Relaxed structures from a DFT study of an N vacancy near the interface of pseudomorphic Al0.25Ga0.75N on GaN(0001)

They can include metastable forms and reference structures, such as a clean host or a free molecule. Learned potentials proposed many of the starting structures, and made any amorphous part.

A periodic cell (Al40Ga280N319, charge +1), relaxed in HSE06:
639
Lattice="12.7344 11.0283 0 -12.7344 11.0283 0 0 0 25.7721" pbc="T T T"
N -0.001 1.84 0.718
N -4.779 4.594 0.714
N -1.591 4.594 0.718
N 1.589 4.594 0.718
N 4.776 4.594 0.714
N -6.368 7.352 0.669
N -3.185 7.355 0.714
N -0.001 7.352 0.671
N 3.182 7.355 0.714
N 6.366 7.352 0.669
N -11.142 10.108 0.714
N -7.962 10.108 0.713
N -4.775 10.108 0.713
N -1.595 10.109 0.713
N 1.593 10.109 0.713
N 4.772 10.108 0.713
N 7.96 10.108 0.713
N 11.139 10.108 0.714
N -9.552 12.866 0.671
N -6.368 12.869 0.713
N -3.185 12.867 0.668
N -0.001 12.869 0.712
N 3.182 12.867 0.668
N 6.366 12.869 0.713
N 9.55 12.866 0.671
N -4.778 15.623 0.712
N -1.591 15.623 0.712
N 1.589 15.623 0.712
N 4.776 15.623 0.712
N -3.185 18.383 0.713
N -0.001 18.381 0.668
N 3.182 18.383 0.713
Ga -3.187 3.67 1.332
Ga -0.001 3.676 1.344
Ga 3.185 3.67 1.332
Ga -4.782 6.437 1.333
Ga -1.589 6.438 1.332
Ga 1.587 6.438 1.332
Ga 4.78 6.437 1.333
Ga -9.551 9.189 1.347
Ga -6.368 9.185 1.333
Ga -3.185 9.192 1.346
Ga -0.001 9.188 1.333
Ga 3.182 9.192 1.346
Ga 6.365 9.185 1.333
Ga 9.549 9.189 1.347
Ga -11.138 11.948 1.332
Ga -7.963 11.949 1.333
Ga 7.96 11.949 1.333
Ga 11.135 11.948 1.332
Ga -4.771 11.95 1.333
Ga -1.598 11.951 1.333
Ga 1.595 11.951 1.333
Ga 4.768 11.95 1.333
Ga -6.367 14.704 1.347
Ga -3.184 14.699 1.334
Ga -0.001 14.705 1.347
Ga 3.182 14.699 1.334
Ga 6.364 14.704 1.346
Ga -4.781 17.464 1.334
Ga -1.588 17.464 1.334
Ga 1.586 17.464 1.334
Ga 4.779 17.464 1.334
Ga -0.001 20.212 1.334
N -3.185 3.674 3.297
N -0.001 3.676 3.31
N 3.183 3.674 3.297
N -4.778 6.434 3.294
N -1.591 6.434 3.297
N 1.589 6.434 3.297
N 4.776 6.434 3.294
N -9.552 9.191 3.302
N -6.368 9.188 3.293
N -3.184 9.19 3.302
N -0.001 9.189 3.293
N 3.182 9.19 3.301
N 6.365 9.188 3.293
N 9.549 9.191 3.302
N -11.142 11.948 3.297
N -7.961 11.948 3.293
N -4.774 11.948 3.293
N -1.595 11.949 3.292
N 1.592 11.949 3.292
N 4.772 11.948 3.293
N 7.959 11.948 3.293
N 11.139 11.948 3.297
N -6.368 14.704 3.302
N -3.185 14.703 3.293
N -0.001 14.705 3.301
N 3.182 14.703 3.293
N 6.366 14.704 3.302
N -4.779 17.463 3.293
N -1.591 17.463 3.293
N 1.589 17.463 3.293
N 4.776 17.463 3.293
N -0.001 20.217 3.294
Ga -0.001 1.831 3.913
Ga -4.78 4.597 3.926
Ga -1.599 4.599 3.913
Ga 1.596 4.599 3.913
Ga 4.777 4.597 3.926
Ga -6.37 7.353 3.93
Ga -3.188 7.354 3.926
Ga -0.001 7.357 3.928
Ga 3.185 7.354 3.926
Ga 6.367 7.353 3.93
Ga -11.144 10.106 3.926
Ga -7.958 10.109 3.927
Ga -4.777 10.111 3.927
Ga -1.592 10.112 3.927
Ga 1.59 10.112 3.927
Ga 4.775 10.111 3.927
Ga 7.956 10.109 3.927
Ga 11.141 10.106 3.926
Ga -9.548 12.864 3.928
Ga -6.366 12.865 3.928
Ga -3.184 12.867 3.931
Ga -0.001 12.867 3.928
Ga 3.182 12.867 3.931
Ga 6.364 12.865 3.926
Ga 9.545 12.864 3.928
Ga -4.774 15.624 3.928
Ga -1.594 15.624 3.928
Ga 1.591 15.624 3.928
Ga 4.772 15.624 3.928
Ga -3.185 18.378 3.928
Ga -0.001 18.379 3.931
Ga 3.182 18.378 3.928
N -0.001 1.84 5.899
N -4.773 4.595 5.888
N -1.592 4.594 5.899
N 1.589 4.594 5.9
N 4.771 4.595 5.888
N -3.183 7.349 5.888
N 3.18 7.349 5.888
N -6.367 7.352 5.888
N -0.001 7.353 5.888
N 6.365 7.352 5.888
N -11.145 10.113 5.888
N -7.959 10.109 5.886
N -4.776 10.108 5.886
N -1.593 10.11 5.886
N 1.59 10.11 5.886
N 4.774 10.109 5.886
N 7.957 10.109 5.886
N 11.143 10.113 5.888
N -9.551 12.866 5.888
N -6.368 12.866 5.886
N -3.185 12.867 5.888
N -0.001 12.866 5.886
N 3.183 12.867 5.888
N 6.366 12.866 5.886
N 9.549 12.866 5.888
N -4.777 15.624 5.886
N -1.594 15.625 5.886
N 1.591 15.624 5.886
N 4.775 15.624 5.886
N -3.185 18.382 5.886
N -0.001 18.382 5.888
N 3.182 18.382 5.886
Ga -0.001 3.676 6.433
Ga -3.193 3.67 6.517
Ga 3.191 3.67 6.517
Ga -4.778 6.434 6.52
Ga -1.592 6.444 6.517
Ga 1.59 6.444 6.517
Ga 4.775 6.434 6.52
Ga -9.55 9.189 6.52
Ga -6.367 9.19 6.521
Ga -3.184 9.192 6.52
Ga -0.001 9.197 6.52
Ga 3.182 9.192 6.52
Ga 6.365 9.19 6.521
Ga 9.548 9.189 6.52
Ga -11.134 11.943 6.517
Ga -7.954 11.944 6.519
Ga -4.775 11.947 6.521
Ga -1.592 11.949 6.521
Ga 1.59 11.949 6.521
Ga 4.772 11.947 6.521
Ga 7.952 11.944 6.52
Ga 11.132 11.943 6.517
Ga -6.366 14.704 6.521
Ga -3.184 14.705 6.521
Ga -0.001 14.705 6.521
Ga 3.182 14.705 6.521
Ga 6.364 14.703 6.519
Ga -4.776 17.462 6.521
Ga -1.593 17.461 6.521
Ga 1.591 17.461 6.521
Ga 4.773 17.462 6.521
Ga -0.001 20.217 6.52
N -3.162 3.673 8.475
N 3.16 3.673 8.475
N -4.772 6.43 8.477
N -1.579 6.415 8.475
N 1.577 6.415 8.475
N 4.769 6.431 8.477
N -9.555 9.199 8.479
N -6.367 9.19 8.477
N -3.18 9.183 8.479
N -0.001 9.186 8.476
N 3.178 9.183 8.479
N 6.365 9.19 8.477
N 9.552 9.198 8.479
N -7.962 11.949 8.476
N -4.777 11.945 8.477
N -1.593 11.946 8.477
N 1.59 11.946 8.477
N 4.774 11.945 8.477
N 7.96 11.949 8.476
N -11.152 11.969 8.475
N 11.15 11.968 8.475
N -6.376 14.704 8.48
N -3.187 14.705 8.477
N -0.001 14.705 8.479
N 3.185 14.705 8.477
N 6.374 14.704 8.479
N -4.777 17.463 8.477
N -1.594 17.464 8.477
N 1.591 17.464 8.477
N 4.775 17.463 8.477
N -0.001 20.225 8.477
Ga -0.001 1.827 9.125
Ga -4.777 4.599 9.117
Ga -1.603 4.601 9.125
Ga 1.601 4.601 9.125
Ga 4.774 4.599 9.118
Ga -3.188 7.349 9.118
Ga 3.186 7.35 9.117
Ga -6.369 7.353 9.113
Ga -0.001 7.359 9.118
Ga 6.366 7.353 9.113
Ga -11.147 10.108 9.117
Ga -7.957 10.11 9.116
Ga -4.776 10.108 9.115
Ga -1.591 10.112 9.116
Ga 1.589 10.112 9.116
Ga 4.774 10.108 9.115
Ga 7.955 10.11 9.116
Ga 11.145 10.108 9.117
Ga -9.545 12.863 9.118
Ga -6.366 12.864 9.116
Ga -3.184 12.867 9.113
Ga -0.001 12.866 9.115
Ga 3.182 12.867 9.113
Ga 6.364 12.863 9.116
Ga 9.544 12.863 9.118
Ga -4.776 15.625 9.115
Ga -1.595 15.625 9.115
Ga 1.592 15.625 9.115
Ga 4.774 15.625 9.115
Ga -3.184 18.381 9.115
Ga -0.001 18.38 9.113
Ga 3.182 18.381 9.115
N -0.001 1.847 11.061
N -4.769 4.595 11.069
N -1.585 4.59 11.061
N 1.583 4.591 11.061
N 4.767 4.595 11.069
N -3.181 7.345 11.069
N 3.179 7.345 11.069
N -6.366 7.351 11.065
N -0.001 7.352 11.065
N 6.364 7.351 11.065
N -11.147 10.116 11.069
N -7.957 10.111 11.071
N -4.778 10.109 11.07
N -1.59 10.11 11.071
N 1.588 10.11 11.071
N 4.775 10.109 11.07
N 7.955 10.111 11.071
N 11.145 10.116 11.069
N -9.551 12.866 11.065
N -6.369 12.863 11.071
N -3.185 12.866 11.065
N -0.001 12.864 11.071
N 3.183 12.866 11.065
N 6.366 12.863 11.07
N 9.549 12.866 11.065
N -4.776 15.625 11.07
N -1.596 15.626 11.071
N 1.594 15.626 11.071
N 4.774 15.625 11.07
N -3.185 18.38 11.07
N -0.001 18.384 11.065
N 3.183 18.38 11.07
Ga -3.189 3.669 11.714
Ga -0.001 3.676 11.716
Ga 3.187 3.669 11.714
Ga -4.779 6.434 11.713
Ga -1.589 6.441 11.714
Ga 1.587 6.441 11.714
Ga 4.777 6.434 11.713
Ga -9.551 9.19 11.7
Ga -6.367 9.187 11.711
Ga -3.184 9.191 11.7
Ga -0.001 9.193 11.713
Ga 3.181 9.191 11.7
Ga 6.365 9.187 11.711
Ga 9.548 9.19 11.7
Ga -11.135 11.947 11.714
Ga -7.957 11.946 11.713
Ga -4.773 11.948 11.711
Ga 4.77 11.948 11.711
Ga 7.955 11.946 11.713
Ga 11.133 11.947 11.714
Ga -1.595 11.95 11.711
Ga 1.592 11.95 11.711
Ga -6.367 14.704 11.7
Ga -3.185 14.703 11.71
Ga -0.001 14.705 11.699
Ga 3.182 14.703 11.71
Ga 6.365 14.703 11.7
Ga -4.778 17.463 11.711
Ga -1.591 17.463 11.711
Ga 1.589 17.463 11.711
Ga 4.776 17.463 11.711
Ga -0.001 20.216 11.713
N -0.001 3.676 13.65
N -9.553 9.192 13.645
N -3.184 9.189 13.646
N 3.182 9.189 13.645
N 9.55 9.192 13.645
N -6.37 14.705 13.645
N -0.001 14.705 13.646
N 6.368 14.705 13.646
N -3.182 3.642 13.667
N 3.179 3.642 13.667
N -1.562 6.447 13.667
N 1.56 6.447 13.667
N -4.806 6.45 13.67
N 4.803 6.45 13.67
N -6.368 9.156 13.67
N -0.001 9.154 13.67
N 6.366 9.156 13.67
N -11.116 11.967 13.667
N -7.991 11.966 13.67
N -4.747 11.964 13.67
N -1.623 11.964 13.67
N 1.621 11.964 13.67
N 4.744 11.964 13.67
N 7.989 11.966 13.67
N 11.114 11.967 13.667
N -3.186 14.67 13.669
N 3.183 14.67 13.669
N -4.807 17.48 13.669
N -1.563 17.48 13.669
N 1.561 17.48 13.669
N 4.805 17.48 13.669
N -0.001 20.185 13.67
Ga -0.001 1.839 14.296
Ga -4.779 4.595 14.29
Ga -1.593 4.595 14.296
Ga 1.59 4.595 14.296
Ga 4.777 4.595 14.29
Al -6.369 7.353 14.275
Ga -3.186 7.355 14.29
Al -0.001 7.353 14.277
Ga 3.183 7.355 14.29
Al 6.367 7.353 14.275
Ga -11.142 10.107 14.29
Ga -7.962 10.108 14.29
Ga -4.775 10.108 14.289
Ga -1.595 10.109 14.29
Ga 1.592 10.109 14.29
Ga 4.772 10.108 14.289
Ga 7.959 10.108 14.29
Ga 11.14 10.107 14.29
Al -9.551 12.866 14.276
Ga -6.368 12.868 14.289
Al -3.185 12.867 14.274
Ga -0.001 12.869 14.288
Al 3.182 12.867 14.274
Ga 6.365 12.868 14.29
Al 9.549 12.866 14.276
Ga -4.778 15.623 14.288
Ga -1.591 15.623 14.288
Ga 1.589 15.623 14.288
Ga 4.775 15.623 14.289
Ga -3.184 18.382 14.289
Al -0.001 18.38 14.275
Ga 3.182 18.382 14.289
N -0.001 1.874 16.246
N -4.806 4.577 16.244
N -1.562 4.577 16.246
N 1.56 4.577 16.246
N 4.803 4.577 16.244
N -6.368 7.352 16.169
N -3.184 7.386 16.244
N -0.001 7.351 16.168
N 3.181 7.386 16.244
N 6.365 7.352 16.169
N -11.113 10.093 16.244
N -7.991 10.092 16.244
N -4.746 10.091 16.244
N -1.623 10.091 16.244
N 1.621 10.091 16.244
N 4.744 10.091 16.244
N 7.988 10.092 16.244
N 11.111 10.093 16.244
N -9.553 12.867 16.168
N -6.369 12.902 16.244
N -3.185 12.866 16.168
N -0.001 12.901 16.244
N 3.183 12.866 16.168
N 6.367 12.902 16.244
N 9.551 12.867 16.168
N -4.808 15.606 16.243
N -1.563 15.606 16.243
N 1.561 15.606 16.243
N 4.805 15.606 16.243
N -3.185 18.416 16.243
N -0.001 18.382 16.168
N 3.183 18.416 16.243
Al -0.001 3.676 16.849
Al -9.552 9.19 16.845
Ga -6.368 9.182 16.849
Al -3.185 9.191 16.846
Ga -0.001 9.182 16.85
Al 3.182 9.191 16.846
Ga 6.366 9.182 16.849
Al 9.549 9.19 16.845
Ga -7.967 11.952 16.85
Ga -4.769 11.952 16.849
Ga -1.6 11.952 16.849
Ga 1.598 11.952 16.849
Ga 4.767 11.952 16.849
Ga 7.965 11.952 16.85
Al -6.368 14.704 16.846
Ga -3.185 14.696 16.848
Al -0.001 14.705 16.844
Ga 3.182 14.696 16.849
Al 6.366 14.704 16.845
Ga -4.784 17.466 16.849
Ga -1.586 17.466 16.849
Ga 1.583 17.466 16.849
Ga 4.781 17.466 16.849
Ga -0.001 20.21 16.85
Ga -3.185 3.667 16.852
Ga 3.183 3.667 16.852
Ga -4.784 6.437 16.85
Ga -1.586 6.438 16.852
Ga 1.583 6.438 16.852
Ga 4.782 6.438 16.85
Ga -11.136 11.951 16.852
Ga 11.133 11.951 16.852
N -0.001 3.676 18.739
N -9.552 9.191 18.737
N -3.185 9.19 18.737
N 3.182 9.19 18.737
N 9.55 9.191 18.737
N -6.369 14.705 18.737
N -0.001 14.705 18.736
N 6.367 14.705 18.737
N -3.184 3.639 18.807
N 3.182 3.639 18.807
N -4.809 6.452 18.806
N -1.56 6.452 18.807
N 1.558 6.452 18.807
N 4.806 6.452 18.806
N -6.369 9.153 18.806
N -0.001 9.152 18.806
N 6.366 9.153 18.806
N -11.111 11.967 18.807
N -7.993 11.967 18.806
N -4.744 11.966 18.805
N -1.626 11.966 18.805
N 1.623 11.966 18.805
N 4.742 11.966 18.805
N 7.991 11.967 18.806
N 11.109 11.967 18.807
N -3.185 14.667 18.805
N 3.183 14.667 18.805
N -4.809 17.48 18.805
N -1.561 17.481 18.805
N 1.558 17.481 18.805
N 4.807 17.48 18.805
N -0.001 20.182 18.806
Ga -0.001 1.846 19.413
Ga -4.784 4.591 19.412
Ga -1.586 4.591 19.413
Ga 1.584 4.591 19.413
Ga 4.781 4.591 19.412
Al -6.369 7.352 19.41
Ga -3.185 7.36 19.412
Al -0.001 7.353 19.411
Ga 3.183 7.361 19.412
Al 6.366 7.352 19.41
Ga -11.137 10.105 19.412
Ga -7.967 10.106 19.411
Ga -4.77 10.106 19.411
Ga -1.6 10.106 19.41
Ga 1.597 10.106 19.411
Ga 4.768 10.106 19.41
Ga 7.965 10.106 19.411
Ga 11.135 10.105 19.412
Al -9.552 12.866 19.411
Ga -6.368 12.874 19.411
Al -3.185 12.867 19.409
Ga -0.001 12.874 19.41
Al 3.182 12.867 19.409
Ga 6.366 12.874 19.411
Al 9.549 12.866 19.411
Ga -4.783 15.62 19.41
Ga -1.586 15.62 19.41
Ga 1.584 15.62 19.41
Ga 4.781 15.62 19.41
Ga -3.185 18.388 19.41
Al -0.001 18.38 19.409
Ga 3.182 18.388 19.41
N -6.368 7.352 21.299
N -0.001 7.352 21.301
N 6.366 7.352 21.299
N -9.552 12.867 21.301
N -3.185 12.866 21.299
N 3.183 12.866 21.299
N 9.55 12.867 21.301
N -0.001 18.381 21.299
N -0.001 1.876 21.371
N -4.809 4.577 21.37
N -1.561 4.577 21.371
N 1.558 4.577 21.371
N 4.806 4.577 21.37
N -3.185 7.389 21.37
N 3.182 7.389 21.37
N -11.112 10.091 21.37
N -7.993 10.091 21.369
N -4.744 10.091 21.369
N -1.625 10.091 21.369
N 1.623 10.091 21.369
N 4.742 10.091 21.369
N 7.99 10.091 21.369
N 11.109 10.091 21.37
N -6.369 12.904 21.369
N -0.001 12.904 21.368
N 6.366 12.904 21.369
N -4.809 15.605 21.368
N -1.561 15.605 21.368
N 1.558 15.605 21.368
N 4.807 15.605 21.368
N -3.185 18.418 21.369
N 3.183 18.418 21.369
Ga -3.185 3.667 21.973
Al -0.001 3.676 21.975
Ga 3.183 3.668 21.973
Ga -4.785 6.438 21.972
Ga -1.586 6.438 21.973
Ga 1.583 6.438 21.973
Ga 4.782 6.438 21.972
Al -9.552 9.19 21.973
Ga -6.368 9.182 21.972
Al -3.185 9.191 21.973
Ga -0.001 9.182 21.972
Al 3.182 9.191 21.973
Ga 6.366 9.182 21.972
Al 9.549 9.19 21.973
Ga -11.136 11.951 21.973
Ga -7.967 11.952 21.972
Ga -4.769 11.952 21.971
Ga -1.6 11.952 21.971
Ga 1.598 11.952 21.971
Ga 4.766 11.952 21.971
Ga 7.965 11.952 21.972
Ga 11.134 11.951 21.973
Al -6.368 14.704 21.973
Ga -3.185 14.696 21.971
Al -0.001 14.705 21.972
Ga 3.182 14.696 21.971
Al 6.366 14.704 21.973
Ga -4.784 17.466 21.971
Ga -1.586 17.466 21.971
Ga 1.583 17.466 21.971
Ga 4.782 17.466 21.971
Ga -0.001 20.21 21.972
N -3.185 3.637 23.932
N 3.182 3.637 23.932
N -0.001 3.676 23.871
N -4.811 6.453 23.93
N -1.559 6.453 23.932
N 1.556 6.453 23.932
N 4.808 6.453 23.93
N -9.552 9.191 23.867
N -6.368 9.151 23.93
N -3.185 9.19 23.867
N -0.001 9.151 23.93
N 3.182 9.19 23.867
N 6.366 9.151 23.93
N 9.55 9.191 23.868
N -11.11 11.967 23.932
N -7.995 11.967 23.93
N -4.742 11.967 23.929
N -1.627 11.967 23.929
N 1.625 11.967 23.929
N 4.74 11.967 23.929
N 7.992 11.967 23.93
N 11.107 11.967 23.932
N -6.369 14.705 23.868
N -3.185 14.665 23.929
N -0.001 14.705 23.866
N 3.182 14.665 23.929
N 6.366 14.705 23.867
N -4.811 17.481 23.929
N -1.559 17.482 23.929
N 1.556 17.482 23.929
N 4.808 17.481 23.929
N -0.001 20.179 23.93
Ga -0.001 1.843 24.531
Ga -4.782 4.593 24.53
Ga -1.589 4.593 24.531
Ga 1.587 4.593 24.531
Ga 4.779 4.593 24.53
Al -6.369 7.353 24.539
Ga -3.185 7.358 24.53
Al -0.001 7.353 24.54
Ga 3.183 7.358 24.53
Al 6.366 7.353 24.539
Ga -11.139 10.106 24.53
Ga -7.964 10.107 24.53
Ga -4.772 10.107 24.53
Ga -1.597 10.108 24.529
Ga 1.595 10.108 24.53
Ga 4.77 10.107 24.529
Ga 7.962 10.107 24.53
Ga 11.137 10.106 24.53
Al -9.551 12.866 24.54
Ga -6.368 12.871 24.53
Al -3.185 12.867 24.539
Ga -0.001 12.872 24.529
Al 3.182 12.867 24.539
Ga 6.365 12.871 24.529
Al 9.549 12.866 24.54
Ga -4.78 15.621 24.53
Ga -1.588 15.621 24.529
Ga 1.586 15.621 24.529
Ga 4.778 15.621 24.53
Ga -3.185 18.385 24.53
Al -0.001 18.38 24.539
Ga 3.182 18.385 24.53
